Relaxed point defects in CsLaCdTe3 (Cmcm)

Each is one defect in a periodic cell, named by the atoms that it adds and removes. Nearby atoms may have rearranged, and its site needn't be the most stable one. Unless it was free, the lattice is the bulk crystal's, which may come from another functional.

Te in place of one Cs atom (Cd8Cs7La8Te25, charge -3), relaxed in r2SCAN+rVV10:
48
Lattice="-6.9918 8.3031 0 -11.653 -8.3031 0 2.3306 8.3031 12.1959" pbc="T T T"
La -9.368 -0.009 0.022
La -14.049 0.081 0.057
Te -7.022 -2.101 0.44
Te -9.314 6.326 0.546
Te -11.795 -2.128 0.67
Te -4.779 6.237 0.672
Cs -9.204 -3.975 3.044
Cd -5.662 -2.272 3.039
Cd -11.685 -0.55 3.04
Te -9.096 0.569 3.034
Te -4.819 0.858 3.039
Te -13.927 1.298 3.036
Te -11.286 3.715 3.035
Cs -7.458 3.979 3.009
Cs -2.541 4.054 3.045
Cd -9.335 7.684 3.03
Cd -4.561 7.795 3.041
Te -7.003 9.506 3.034
Te -11.783 -2.133 5.411
Te -4.764 6.238 5.409
Te -9.304 6.31 5.506
Te -14.01 6.198 5.643
La -14.04 0.079 6.013
La -9.366 0 6.051
La -4.732 0.021 6.111
La -7.045 8.424 6.083
Te -11.69 2.214 6.619
Te -7.044 2.214 6.77
Te -2.413 2.24 6.814
Te -4.708 10.549 6.778
Cd -11.721 0.794 9.033
Cs -9.399 4.273 9.034
Cd -7.05 0.699 9.132
Cs -14.024 4.286 9.066
Te -7.067 7.293 9.109
Te -2.371 7.297 9.085
Cd -4.719 8.993 9.13
Te -9.395 -1.006 9.158
Cs -4.689 4.285 9.203
Te -11.698 7.298 9.197
Cd -9.386 9.095 9.249
Cs -7.064 12.571 9.228
Te -11.732 2.249 11.465
Te -7.034 2.255 11.486
Te -4.714 10.511 11.491
Te -9.349 10.512 11.665
La -9.372 0.133 12.183
La -2.405 8.331 12.161

Te in place of one Cs atom (Cd8Cs7La8Te25, charge +2, atomic moments summing to 0.6 μB), relaxed in r2SCAN+rVV10:
48
Lattice="-6.9918 8.3031 0 -11.653 -8.3031 0 2.3306 8.3031 12.1959" pbc="T T T"
La -13.964 -0.109 0.006
La -9.39 0.028 0.005
Te -11.569 -2.219 0.639
Te -4.667 6.057 0.653
Te -6.786 -2.223 0.94
Te -9.586 6.042 0.859
Cd -11.65 -0.751 3.041
Te -13.924 1.017 3.042
Te -9.509 1.216 3.045
Te -4.675 1.25 3.043
Cs -7.075 4.115 3.039
Cd -4.556 7.544 3.045
Cd -9.303 7.913 3.027
Te -6.89 9.336 3.045
Cs -9.258 -4.305 3.06
Cd -7.128 -0.271 3.057
Cs -2.221 4.082 3.052
Te -11.718 5.384 3.054
Te -9.581 6.048 5.207
Te -13.773 6.078 5.177
Te -11.57 -2.205 5.449
Te -4.664 6.061 5.439
La -9.404 0.039 6.084
La -4.669 0.133 6.125
La -6.933 8.226 6.1
La -2.32 8.207 6.083
Te -2.258 2.082 6.724
Te -4.667 10.361 6.729
Te -11.674 2.089 6.777
Te -7.056 2.129 6.761
Te -9.311 -1.162 9.121
Cd -6.993 0.601 9.14
Cs -4.635 4.133 9.126
Te -11.647 7.186 9.089
Cd -9.311 8.919 9.141
Cd -4.658 8.919 9.135
Cs -7.017 12.454 9.095
Cd -11.639 0.599 9.153
Cs -13.961 4.129 9.163
Cs -9.335 4.149 9.192
Te -6.978 7.162 9.163
Te -2.336 7.184 9.195
Te -6.979 2.052 11.545
Te -9.334 10.39 11.528
Te -4.718 10.433 11.519
Te 0.085 10.382 11.561
La -16.237 8.236 12.187
La -2.333 8.437 12.158

Te in place of one Cs atom (Cd8Cs7La8Te25, charge -2, atomic moments summing to 0.6 μB), loosely relaxed in r2SCAN+rVV10:
48
Lattice="-6.9918 8.3031 0 -11.653 -8.3031 0 2.3306 8.3031 12.1959" pbc="T T T"
La -11.658 -8.213 0.027
La -13.985 0.114 0.042
La -4.816 -0.491 0.179
Te -9.061 6.124 0.628
Te -16.292 -2.069 0.691
Te -11.736 -2.105 0.651
Te -12.518 5.288 2.112
Cs -9.15 -4.09 2.96
Cs -2.356 4.094 3.005
Cd -9.348 7.564 3.032
Cd -11.654 -0.678 3.07
Te -9.145 0.8 3.059
Te -4.654 1.052 3.09
Te -13.894 1.161 3.103
Cs -7.079 4.033 3.091
Cd -4.587 7.756 3.051
Te -6.968 9.444 3.056
Cd -6.832 -0.919 3.352
Te -11.659 -2.197 5.438
Te -4.648 6.196 5.391
Te -9.266 6.188 5.482
Te -13.981 6.147 5.89
La -13.945 0.006 6.135
La -11.614 8.28 6.138
La -6.976 8.365 6.071
La -9.322 -0.046 6.155
Te -7.019 2.127 6.745
Te -2.324 2.22 6.682
Te -11.633 2.132 6.831
Te -4.608 10.457 6.838
Cs -4.693 4.199 8.789
Cd -6.993 0.646 9.141
Te -2.298 7.162 9.148
Te -7.095 7.31 9.061
Cd -9.358 9.083 9.099
Te -9.33 -1.071 9.218
Cd -11.68 0.644 9.213
Cs -9.364 4.209 9.205
Te -11.627 7.271 9.211
Cd -4.639 8.893 9.205
Cs -6.928 12.486 9.196
Cs -13.958 4.192 9.305
Te -6.984 2.211 11.478
Te -9.372 10.574 11.465
Te -4.574 10.336 11.606
Te -0.16 10.313 11.647
Te -5.128 6.01 11.992
La -7.073 8.387 12.137

Te in place of one La atom (Cd8Cs8La7Te25, charge -1), relaxed in r2SCAN+rVV10:
48
Lattice="-6.9918 8.3031 0 -11.653 -8.3031 0 2.3306 8.3031 12.1959" pbc="T T T"
Te -11.71 -2.115 0.619
Te -6.958 -2.135 0.626
Te -9.14 6.282 0.73
Te -4.845 6.295 0.718
Cs -9.323 -4.144 2.989
Cd -11.698 -0.599 2.991
Cd -6.959 -0.605 2.991
Te -14.025 1.126 3.039
Te -9.325 1.129 2.966
Te -4.621 1.107 3.033
Cs -11.62 4.144 3.036
Cs -2.383 4.176 3.013
Cd -9.17 7.786 3.126
Cd -4.815 7.79 3.123
Cs -6.979 4.115 3.154
Te -6.999 9.62 3.392
Te -11.675 -2.125 5.334
Te -13.954 6.177 5.337
Te -9.336 6.163 5.464
Te -4.648 6.163 5.46
La -9.327 0.02 6.004
La -13.985 0.007 6.09
La -4.662 0.008 6.093
La -6.991 8.297 6.18
Te -11.672 2.15 6.73
Te -6.982 2.152 6.728
Te -2.363 2.139 6.852
Te -4.642 10.44 6.851
Te -9.319 -1.318 8.786
Cs -9.338 4.193 9.043
Cd -11.499 0.514 9.064
Cd -7.15 0.519 9.058
Te -2.291 7.182 9.141
Cs -13.932 4.13 9.183
Cs -4.699 4.161 9.16
Te -11.697 7.198 9.15
Te -6.991 7.183 9.215
Cd -9.361 8.914 9.194
Cd -4.617 8.909 9.191
Cs -6.994 12.45 9.206
Te -11.465 1.999 11.474
Te -7.183 2.011 11.461
Te -9.362 10.439 11.561
Te -4.604 10.419 11.567
La -11.748 8.315 12.193
La -6.993 8.305 12.189
La -2.237 8.288 12.186
Te -4.661 16.599 12.193

Te in place of one La atom (Cd8Cs8La7Te25, charge -3), loosely relaxed in r2SCAN+rVV10:
48
Lattice="-6.9918 8.3031 0 -11.653 -8.3031 0 2.3306 8.3031 12.1959" pbc="T T T"
La -4.391 -0.168 0.025
Te -10.05 5.071 0.209
Te -8.379 7.21 0.646
Te -16.097 -2.259 0.678
Te -11.594 -2.122 0.685
Te -6.996 -2.139 0.731
Cs -7.061 4.237 2.732
Cd -4.748 7.676 2.887
Cs -9.249 -4.148 2.999
Cd -11.622 -0.589 3.021
Te -13.969 1.091 3.047
Te -4.699 1.154 3.049
Cs -2.264 4.109 2.989
Cd -7 -0.6 3.062
Te -9.302 1.157 3.056
Cd -9.195 7.976 3.178
Te -6.829 9.602 3.194
Cs -11.764 4.071 3.374
Te -11.576 -2.106 5.392
Te -9.298 6.23 5.383
Te -4.614 6.173 5.352
Te -13.996 6.247 5.475
La -6.902 8.315 6.047
La -13.929 -0.002 6.076
La -4.66 0.074 6.101
La -9.311 0.112 6.196
Te -11.676 2.211 6.799
Te -6.957 2.221 6.81
Te -2.284 2.152 6.756
Te -4.575 10.436 6.773
Cs -6.881 12.512 8.949
Te -9.332 -0.978 9.145
Te -11.648 7.232 9.102
Te -6.943 7.2 9.13
Te -2.222 7.228 9.094
Cd -9.297 8.915 9.117
Cs -4.552 4.231 9.154
Cs -14.084 4.324 9.168
Cd -4.562 8.913 9.151
Cd -7.047 0.722 9.275
Cd -11.554 0.794 9.299
Cs -9.313 4.167 9.388
Te -6.785 2.294 11.533
Te -9.292 10.391 11.488
Te -4.558 10.354 11.526
Te -0.292 10.715 11.485
La -11.738 8.3 12.181
La -6.934 8.312 12.191

Te in place of one La atom (Cd8Cs8La7Te25, charge -5), relaxed in r2SCAN+rVV10:
48
Lattice="-6.9918 8.3031 0 -11.653 -8.3031 0 2.3306 8.3031 12.1959" pbc="T T T"
Te -6.927 8.236 0.03
La -4.418 -0.283 0.096
Te -11.848 -2 0.583
Te -9.885 5.404 0.593
Te -7.051 -2.082 0.732
Te -4.786 6.25 0.745
Cd -8.834 7.623 2.409
Cs -9.308 -4.012 2.904
Cs -7.042 4.071 2.918
Cd -11.781 -0.559 2.966
Cd -6.91 -0.476 3.024
Te -9.397 1.129 3.01
Te -4.501 1.064 3.048
Cs -2.383 4.18 2.955
Te -14.091 1.158 3.066
Cd -4.89 7.883 3.056
Cs -11.786 4.051 3.295
Te -6.886 9.828 3.492
Te -9.269 6.301 5.162
Te -11.706 -2.105 5.296
Te -13.991 6.199 5.346
Te -4.654 6.182 5.374
La -13.985 0.022 6.087
La -9.303 0.019 6.071
La -11.647 8.298 6.089
La -7.01 8.302 6.12
Te -11.656 2.142 6.834
Te -2.328 2.116 6.818
Te -4.613 10.442 6.9
Te -7.026 1.998 7.005
Te -9.427 -1.523 8.693
Cs -4.538 4.264 8.879
Cd -11.422 0.417 9.137
Te -11.781 7.225 9.114
Te -2.243 7.169 9.105
Cd -9.403 8.791 9.146
Te -6.924 7.182 9.177
Cd -4.556 8.881 9.218
Cs -13.905 4.117 9.302
Cs -9.268 4.218 9.282
Cs -7.034 12.337 9.272
Cd -7.451 0.632 9.77
Te -9.312 10.399 11.441
Te -11.442 1.952 11.497
Te -6.465 2.965 11.581
Te -4.512 10.331 11.6
La -11.984 8.617 12.065
La -7.019 8.311 12.189

Te in place of one La atom (Cd8Cs8La7Te25, charge -2, atomic moments summing to 0.6 μB), loosely relaxed in r2SCAN+rVV10:
48
Lattice="-6.9918 8.3031 0 -11.653 -8.3031 0 2.3306 8.3031 12.1959" pbc="T T T"
La -4.544 -0.186 0.043
La -9.285 0.02 0.002
Te -9.911 5.211 0.132
Te -8.33 7.407 0.587
Te -16.167 -2.242 0.665
Te -7.026 -2.167 0.729
Te -11.611 -2.108 0.671
Cs -7.047 4.237 2.815
Cd -4.737 7.668 2.918
Cs -9.263 -4.147 3.018
Cd -11.63 -0.586 3.017
Te -4.718 1.156 3.045
Cs -2.281 4.131 3.044
Cd -7.01 -0.622 3.073
Te -13.981 1.091 3.051
Te -9.299 1.148 3.058
Cd -9.214 8.022 3.181
Te -6.824 9.61 3.191
Cs -11.739 4.075 3.28
Te -9.296 6.23 5.336
Te -11.586 -2.097 5.389
Te -4.625 6.175 5.375
Te -13.981 6.213 5.469
La -13.937 0 6.076
La -4.667 0.057 6.11
La -6.911 8.326 6.052
La -9.297 0.082 6.189
Te -2.309 2.144 6.745
Te -11.664 2.215 6.819
Te -6.963 2.201 6.809
Te -4.564 10.446 6.768
Cs -6.897 12.525 8.851
Te -9.314 -1.029 9.142
Cs -4.588 4.221 9.138
Te -11.634 7.243 9.121
Te -6.954 7.224 9.138
Te -2.265 7.226 9.11
Cd -4.592 8.935 9.14
Cd -9.294 8.956 9.139
Cd -11.575 0.687 9.21
Cd -7.055 0.711 9.279
Cs -9.292 4.174 9.334
Cs -14.009 4.283 9.252
Te -6.822 2.277 11.545
Te -9.27 10.444 11.519
Te -4.544 10.36 11.538
Te -0.082 10.448 11.603
La -11.745 8.319 12.186

Te in place of one La atom (Cd8Cs8La7Te25, charge -4, atomic moments summing to 0.5 μB), loosely relaxed in r2SCAN+rVV10:
48
Lattice="-6.9918 8.3031 0 -11.653 -8.3031 0 2.3306 8.3031 12.1959" pbc="T T T"
Te -18.524 -0.094 0.022
La -4.516 -0.243 0.059
Te -11.823 -2.002 0.595
Te -7.076 -2.126 0.666
Te -9.851 5.54 0.691
Te -4.715 6.245 0.741
Cd -8.858 7.632 2.47
Cs -9.366 -4.093 2.899
Cs -7.007 4.075 2.949
Cd -11.743 -0.565 2.99
Cd -6.917 -0.552 2.992
Te -4.517 1.042 3.014
Te -9.357 1.126 2.995
Cs -2.373 4.161 2.981
Te -14.072 1.148 3.074
Cd -4.856 7.849 3.063
Cs -11.766 4.052 3.326
Te -6.944 9.735 3.434
Te -9.292 6.264 5.206
Te -11.681 -2.107 5.321
Te -13.998 6.194 5.343
Te -4.641 6.175 5.386
La -13.986 0.02 6.094
La -9.297 0.044 6.062
La -4.662 0.001 6.088
La -7.022 8.279 6.122
Te -11.671 2.149 6.827
Te -2.326 2.126 6.827
Te -4.642 10.443 6.874
Te -7.019 2.05 6.959
Te -9.361 -1.44 8.735
Cs -4.543 4.271 8.83
Cd -11.448 0.435 9.126
Te -2.27 7.183 9.106
Cs -9.328 4.234 9.247
Te -6.977 7.19 9.186
Te -11.803 7.266 9.158
Cd -9.414 8.868 9.179
Cd -4.603 8.889 9.195
Cs -13.9 4.118 9.3
Cs -6.99 12.416 9.279
Cd -7.422 0.669 9.697
Te -6.491 2.847 11.455
Te 0.207 10.193 11.525
Te -9.289 10.444 11.505
Te -4.547 10.33 11.596
La -11.889 8.578 12.115
La -7.024 8.308 12.189

Cs in place of one Te atom (Cd8Cs9La8Te23, charge +1), relaxed in r2SCAN+rVV10:
48
Lattice="-6.9918 8.3031 0 -11.653 -8.3031 0 2.3306 8.3031 12.1959" pbc="T T T"
La -6.968 8.26 0.036
La -4.696 -0.042 0.05
La -14.013 0.346 0.134
La -9.256 0.347 0.142
Te -16.11 -2.051 0.703
Te -7.197 -2.073 0.702
Te -9.311 6.156 0.656
Cd -11.648 -0.71 2.53
Cs -11.679 4.142 3.047
Cs -6.909 4.141 3.002
Cd -9.303 7.698 3.009
Cd -7.05 -0.634 3.123
Te -4.675 1.04 3.096
Cd -4.624 7.712 3.113
Te -6.984 9.425 3.071
Te -14.019 1.184 3.17
Te -9.267 1.209 3.164
Cs -9.262 -4.193 3.305
Cs -2.448 4.065 3.335
Te -11.666 -2.055 5.235
Te -9.269 6.16 5.357
Te -13.959 6.136 5.495
Te -4.716 6.168 5.479
La -9.349 -0.041 6.082
La -2.332 8.26 6.112
La -11.61 8.237 6.16
La -7 8.319 6.175
Te -11.697 2.105 6.741
Te -6.916 2.072 6.734
Te -2.345 2.152 6.811
Te -4.672 10.423 6.831
Cs -9.286 4.176 8.494
Cs -6.971 12.578 9.044
Cd -6.964 0.643 9.141
Cd -11.645 0.661 9.143
Cs -13.955 4.234 9.114
Cs -4.682 4.275 9.094
Te -9.298 -1.06 9.179
Te -2.335 7.233 9.198
Cd -4.664 8.963 9.221
Cd -9.316 9.061 9.235
Te -11.564 7.244 9.342
Te -7.061 7.267 9.35
Te -7.038 2.246 11.477
Te -4.573 10.566 11.542
Te -9.308 10.66 11.549
Te -0.018 10.401 11.56
Cs -9.433 4.986 12.072

Cs in place of one Te atom (Cd8Cs9La8Te23, charge +3), relaxed in r2SCAN+rVV10:
48
Lattice="-6.9918 8.3031 0 -11.653 -8.3031 0 2.3306 8.3031 12.1959" pbc="T T T"
La -4.624 -0.094 0.028
La -7.03 8.252 0.015
Cs -12.054 -3.085 0.14
Te -16.102 -2.044 0.642
Te -9.285 6.104 0.646
Te -7.172 -2.15 0.654
Cs -11.613 4.1 3.018
Cs -6.913 4.116 2.976
Cd -9.293 7.659 3.002
Te -6.978 9.411 3.041
Cd -6.935 -0.8 3.096
Te -4.675 0.997 3.055
Te -14.06 1.078 3.067
Te -9.176 1.082 3.079
Cd -4.719 7.58 3.099
Cs -9.213 -4.244 3.341
Cs -2.52 3.962 3.426
Cd -11.618 -0.062 3.647
Te -11.66 -2.231 5.341
Te -9.266 6.137 5.347
Te -13.866 6.049 5.491
Te -4.774 6.101 5.479
La -11.571 8.246 6.132
La -7.036 8.31 6.148
La -9.198 -0.154 6.157
La -2.441 8.174 6.174
Te -11.657 1.949 6.575
Te -6.942 2.072 6.67
Te -4.671 10.398 6.788
Te -2.337 2.158 6.853
Cs -9.387 4.17 8.479
Cd -11.626 0.576 9.049
Cs -13.891 4.179 8.977
Cd -7.04 0.684 9.086
Cs -4.679 4.233 9.08
Cs -6.967 12.502 9.146
Te -9.276 -1.136 9.185
Te -2.327 7.159 9.183
Cd -4.624 8.926 9.163
Cd -9.308 9.011 9.241
Te -7.037 7.231 9.31
Te -11.635 7.29 9.329
Te -11.658 2.096 11.431
Te -7.279 2.407 11.358
Te -4.445 10.571 11.472
Te -9.296 10.444 11.67
La -11.992 8.844 12.134
La -6.698 8.658 12.164

Cs in place of one Te atom (Cd8Cs9La8Te23, charge -1), relaxed in r2SCAN+rVV10:
48
Lattice="-6.9918 8.3031 0 -11.653 -8.3031 0 2.3306 8.3031 12.1959" pbc="T T T"
La -4.758 -0.054 0.045
La -18.565 -0.03 0.018
Te -9.305 6.202 0.63
Te -16.056 -2.029 0.666
Te -7.256 -2.021 0.692
Cd -11.665 -0.753 2.522
Cs -6.911 4.131 2.896
Cd -9.294 7.719 2.984
Cd -7.112 -0.611 3.102
Te -4.69 1.016 3.105
Te -14.007 1.166 3.114
Te -9.312 1.219 3.105
Cs -11.705 4.171 3.117
Cd -4.567 7.663 3.089
Te -6.941 9.384 3.079
Cs -9.26 -4.211 3.231
Cs -2.404 3.917 3.566
Te -11.655 -2.051 5.25
Te -9.261 6.136 5.301
Te -14.023 6.148 5.476
Te -4.668 6.129 5.46
La -9.354 0.012 6.026
La -13.983 -0.012 6.054
La -11.627 8.186 6.215
La -6.975 8.24 6.229
Te -6.915 2.094 6.682
Te -11.707 2.145 6.754
Te -4.687 10.434 6.768
Te -9.312 10.151 7.174
Cs -9.253 4.239 8.44
Te -9.363 -1.065 9.14
Cd -7.045 0.652 9.088
Cs -14.073 4.139 9.112
Cs -4.529 4.137 9.146
Cs -7.016 12.508 9.138
Cd -11.643 0.689 9.156
Te -11.879 7.074 9.204
Te -6.74 7.058 9.2
Te -2.288 7.247 9.165
Cd -4.617 8.953 9.16
Cd -9.297 8.501 9.763
Te -7.051 2.264 11.414
Te -4.63 10.521 11.507
Te -0.028 10.399 11.585
Te -9.317 11.026 11.899
Cs -9.493 5.035 11.979
La -11.46 8.704 12.151
La -7.179 8.651 12.185

Cs in place of one Te atom (Cd8Cs9La8Te23, charge -3), relaxed in r2SCAN+rVV10:
48
Lattice="-6.9918 8.3031 0 -11.653 -8.3031 0 2.3306 8.3031 12.1959" pbc="T T T"
La -14.147 -0.062 0.093
La -4.517 -0.135 0.108
La -6.984 7.973 0.171
Te -11.645 -2.095 0.639
Te -9.4 5.92 0.683
Te -4.552 5.922 0.72
Te -7.027 -2.203 0.758
Cs -11.623 -5.459 1.831
Te -9.317 1.059 3.046
Te -4.759 1.085 3.033
Cd -8.641 7.887 2.958
Cd -5.385 7.875 2.997
Cd -11.63 -0.65 3.069
Cd -6.987 -0.63 3.108
Te -13.94 0.977 3.07
Cs -11.623 4.072 3.121
Cs -7.041 4.137 3.095
Cs -2.761 4.191 3.52
Cs -8.828 -4.177 3.557
Te -11.607 -2.217 5.422
Te -9.381 6.179 5.379
Te -13.861 6.243 5.576
Te -4.764 6.197 5.571
La -7.054 8.374 5.771
La -4.521 0.094 6.029
La -9.304 -0.008 6.111
La -2.437 8.229 6.067
Te -7.012 2.173 6.7
Te -11.699 2.071 6.755
Te -4.681 10.471 6.776
Te -2.281 2.268 6.86
Cd -7.003 0.587 9.026
Cs -9.341 4.243 8.971
Te -7.009 7.304 9.034
Te -9.302 -1.164 9.149
Cd -11.651 0.515 9.102
Te -11.626 7.261 9.135
Cd -4.64 8.952 9.144
Cs -4.722 4.205 9.16
Te -2.354 7.159 9.161
Cd -9.325 9.009 9.203
Cs -13.92 4.165 9.278
Cs -6.977 12.463 9.299
Te -11.592 2.02 11.445
Te -7.049 2.081 11.381
Te -9.364 10.411 11.632
Te -4.583 10.365 11.569
La -6.966 8.285 12.145

Cs in place of one Te atom (Cd8Cs9La8Te23, charge +2, atomic moments summing to 0.4 μB), loosely relaxed in r2SCAN+rVV10:
48
Lattice="-6.9918 8.3031 0 -11.653 -8.3031 0 2.3306 8.3031 12.1959" pbc="T T T"
Cs -11.935 -3.211 0.025
La -4.672 -0.089 0.045
La -14.134 0.424 0.045
La -7.006 8.237 0.035
La -9.163 0.334 0.055
Te -7.189 -2.118 0.685
Te -16.097 -2.043 0.682
Te -9.307 6.118 0.654
Cd -11.622 -0.568 2.865
Cs -6.912 4.108 2.997
Cd -9.299 7.659 3.012
Cd -7.024 -0.724 3.118
Te -4.691 0.981 3.087
Te -13.986 1.107 3.129
Te -9.266 1.137 3.121
Cs -11.645 4.112 3.054
Cd -4.652 7.655 3.117
Te -6.982 9.404 3.066
Cs -9.232 -4.266 3.355
Cs -2.488 3.972 3.438
Te -11.667 -2.139 5.238
Te -9.276 6.14 5.367
Te -13.929 6.105 5.513
Te -4.728 6.151 5.495
La -9.315 -0.083 6.107
La -2.353 8.23 6.136
La -11.607 8.225 6.153
La -7.008 8.3 6.157
Te -11.686 2.044 6.698
Te -6.932 2.053 6.685
Te -2.345 2.12 6.829
Te -4.667 10.398 6.804
Cs -9.318 4.206 8.497
Cs -13.933 4.208 9.045
Cd -11.635 0.629 9.119
Cd -7.008 0.652 9.104
Cs -4.682 4.25 9.06
Cs -6.966 12.525 9.082
Te -9.299 -1.103 9.182
Te -2.321 7.196 9.188
Cd -4.642 8.936 9.192
Cd -9.319 9.026 9.242
Te -11.61 7.261 9.338
Te -7.044 7.25 9.323
Te -7.134 2.29 11.424
Te -0.026 10.385 11.531
Te -4.516 10.549 11.515
Te -9.301 10.583 11.588

Cs in place of one Te atom (Cd8Cs9La8Te23, charge -2, atomic moments summing to 0.4 μB), relaxed in r2SCAN+rVV10:
48
Lattice="-6.9918 8.3031 0 -11.653 -8.3031 0 2.3306 8.3031 12.1959" pbc="T T T"
La -14.053 -0.085 0.046
La -4.605 -0.158 0.053
La -6.985 7.942 0.135
Te -11.617 -2.127 0.638
Te -9.409 5.96 0.662
Te -4.546 5.97 0.703
Te -7.042 -2.22 0.75
Cs -11.643 -5.484 1.931
Te -13.983 0.957 3.04
Te -4.677 1.045 2.999
Te -9.314 1.053 3.039
Cd -5.304 7.934 3.022
Cd -8.719 7.954 2.978
Cd -11.642 -0.655 3.057
Cd -6.962 -0.621 3.09
Cs -11.62 4.071 3.13
Cs -7.024 4.119 3.113
Cs -2.791 4.218 3.527
Cs -8.822 -4.17 3.561
Te -11.629 -2.216 5.413
Te -9.351 6.205 5.403
Te -4.783 6.221 5.57
Te -13.863 6.261 5.562
La -7.041 8.416 5.805
La -4.536 0.088 6.038
La -9.331 -0.012 6.092
La -2.426 8.243 6.053
Te -7.02 2.154 6.734
Te -11.696 2.078 6.759
Te -2.309 2.277 6.849
Te -4.657 10.486 6.796
Cs -9.329 4.236 9
Te -7.015 7.311 9.04
Te -9.304 -1.185 9.13
Cd -11.643 0.516 9.099
Cd -7.011 0.58 9.064
Te -11.629 7.243 9.117
Te -2.352 7.161 9.133
Cd -4.642 8.95 9.143
Cs -4.734 4.214 9.172
Cd -9.334 9.01 9.183
Cs -13.913 4.151 9.272
Cs -6.984 12.458 9.277
Te -7.046 2.035 11.451
Te 0.067 10.267 11.481
Te -9.358 10.415 11.613
Te -4.587 10.37 11.571
La -6.967 8.288 12.142

Cs in place of one La atom (Cd8Cs9La7Te24, charge -2), relaxed in r2SCAN+rVV10:
48
Lattice="-6.9918 8.3031 0 -11.653 -8.3031 0 2.3306 8.3031 12.1959" pbc="T T T"
La -4.621 0.016 0.004
Te -11.627 -2.142 0.665
Te -7.023 -2.13 0.665
Te -16.015 -2.348 0.799
Te -9.632 5.98 0.809
Cs -9.345 -4.235 2.976
Cd -11.664 -0.617 3.013
Cd -6.989 -0.602 3.009
Te -14.016 1.075 3.049
Te -9.331 1.158 2.978
Cs -6.978 4.152 2.984
Cd -4.68 7.568 3.043
Te -4.646 1.108 3.061
Cd -9.304 7.606 3.059
Cs -2.212 4.019 3.163
Cs -11.765 4.075 3.185
Te -6.969 9.345 3.272
Te -11.617 -2.099 5.397
Te -14.025 6.217 5.391
Te -9.365 6.113 5.486
Te -4.602 6.099 5.477
La -9.329 0.126 6.025
La -13.985 0.004 6.092
La -4.665 0.005 6.092
La -6.986 8.189 6.155
Te -11.714 2.209 6.714
Te -6.952 2.202 6.705
Te -2.296 2.097 6.796
Te -4.697 10.41 6.792
Te -9.346 -1.043 8.902
Cs -4.556 4.232 9.015
Cs -14.099 4.287 9.033
Cd -11.633 0.733 9.145
Cd -7.017 0.701 9.127
Te -11.671 7.201 9.122
Te -2.302 7.231 9.137
Cs -9.337 4.158 9.21
Te -6.987 7.153 9.203
Cd -9.329 8.913 9.177
Cd -4.653 8.926 9.173
Cs -6.974 12.541 9.212
Te -6.692 2.32 11.382
Te -0.29 10.64 11.395
Te -9.297 10.439 11.522
Te -4.687 10.448 11.523
La -11.696 8.287 12.181
La -6.994 8.306 12.188
Cs -4.666 16.592 12.188

Cs in place of one La atom (Cd8Cs9La7Te24, charge -1, atomic moments summing to 0.6 μB), loosely relaxed in r2SCAN+rVV10:
48
Lattice="-6.9918 8.3031 0 -11.653 -8.3031 0 2.3306 8.3031 12.1959" pbc="T T T"
La -4.694 0.011 0.007
Te -16.034 -2.313 0.739
Te -11.619 -2.163 0.675
Te -7.031 -2.162 0.673
Te -9.628 6.008 0.78
Cs -9.344 -4.24 3.035
Cd -11.653 -0.625 3.023
Cd -7 -0.612 3.018
Te -14.009 1.061 3.042
Te -9.33 1.16 2.974
Cs -6.981 4.142 3.019
Te -4.656 1.102 3.056
Cd -9.319 7.604 3.074
Cd -4.661 7.554 3.059
Cs -2.204 4.014 3.185
Cs -11.762 4.07 3.175
Te -6.965 9.309 3.261
Te -11.615 -2.094 5.41
Te -14.024 6.217 5.402
Te -9.371 6.1 5.481
Te -4.597 6.091 5.483
La -9.326 0.131 6.016
La -13.986 0.005 6.093
La -4.661 0.004 6.093
La -6.992 8.18 6.166
Te -11.719 2.219 6.708
Te -6.947 2.207 6.706
Te -2.292 2.096 6.785
Te -4.704 10.407 6.774
Te -9.35 -1.008 8.916
Cs -4.553 4.241 9.017
Cs -14.104 4.289 9.015
Cd -7.001 0.7 9.113
Cd -11.652 0.75 9.129
Te -11.661 7.205 9.13
Te -2.308 7.247 9.143
Cs -9.336 4.168 9.174
Te -6.987 7.152 9.211
Cd -9.318 8.922 9.168
Cd -4.664 8.936 9.161
Cs -6.977 12.547 9.153
Te -6.713 2.279 11.42
Te -0.287 10.621 11.444
Te -9.289 10.469 11.515
Te -4.699 10.47 11.512
Cs -16.288 8.292 12.189
La -11.626 8.295 12.177
La -6.995 8.306 12.19

Cs in place of one Cd atom (Cd7Cs9La8Te24, charge -1), relaxed in r2SCAN+rVV10:
48
Lattice="-6.9918 8.3031 0 -11.653 -8.3031 0 2.3306 8.3031 12.1959" pbc="T T T"
Te -11.654 -2.287 0.012
Te -6.947 -2.188 0.677
Te -16.322 -2.139 0.679
Te -9.306 6.161 0.665
Cs -9.517 -4.041 3.047
Cd -6.903 -0.665 3.046
Te -4.604 1.106 3.046
Te -9.022 1.187 3.042
Cs -6.921 4.169 3.048
Cd -9.328 7.641 3.048
Te -7.054 9.409 3.046
Cs -11.794 -0.856 3.051
Te -14.369 1.355 3.052
Cs -11.622 4.014 3.051
Cs -2.317 4.108 3.052
Cd -4.718 7.69 3.052
Te -13.931 6.121 5.419
Te -9.3 6.162 5.431
Te -4.663 6.155 5.419
Te -11.649 -2.296 6.087
La -9.306 -0.066 6.099
La -4.644 0.014 6.098
La -6.983 8.343 6.106
La -2.339 8.284 6.096
Te -11.648 2.108 6.701
Te -6.986 2.145 6.728
Te -2.328 2.154 6.819
Te -4.656 10.464 6.781
Cs -9.327 4.194 8.96
Cd -11.643 0.617 9.103
Cd -6.984 0.705 9.131
Cs -13.974 4.196 9.115
Te -11.688 7.244 9.121
Te -6.943 7.239 9.116
Te -9.27 -1.063 9.182
Cs -4.648 4.201 9.172
Te -2.362 7.241 9.166
Cd -9.316 8.92 9.188
Cd -4.653 9 9.161
Cs -6.984 12.492 9.332
Te -11.649 2.153 11.472
Te -6.983 2.175 11.507
Te -9.307 10.413 11.588
Te -4.644 10.44 11.564
La -9.313 0.047 12.185
La -6.974 8.235 12.19
La -11.665 8.297 12.194
La -2.314 8.307 12.191
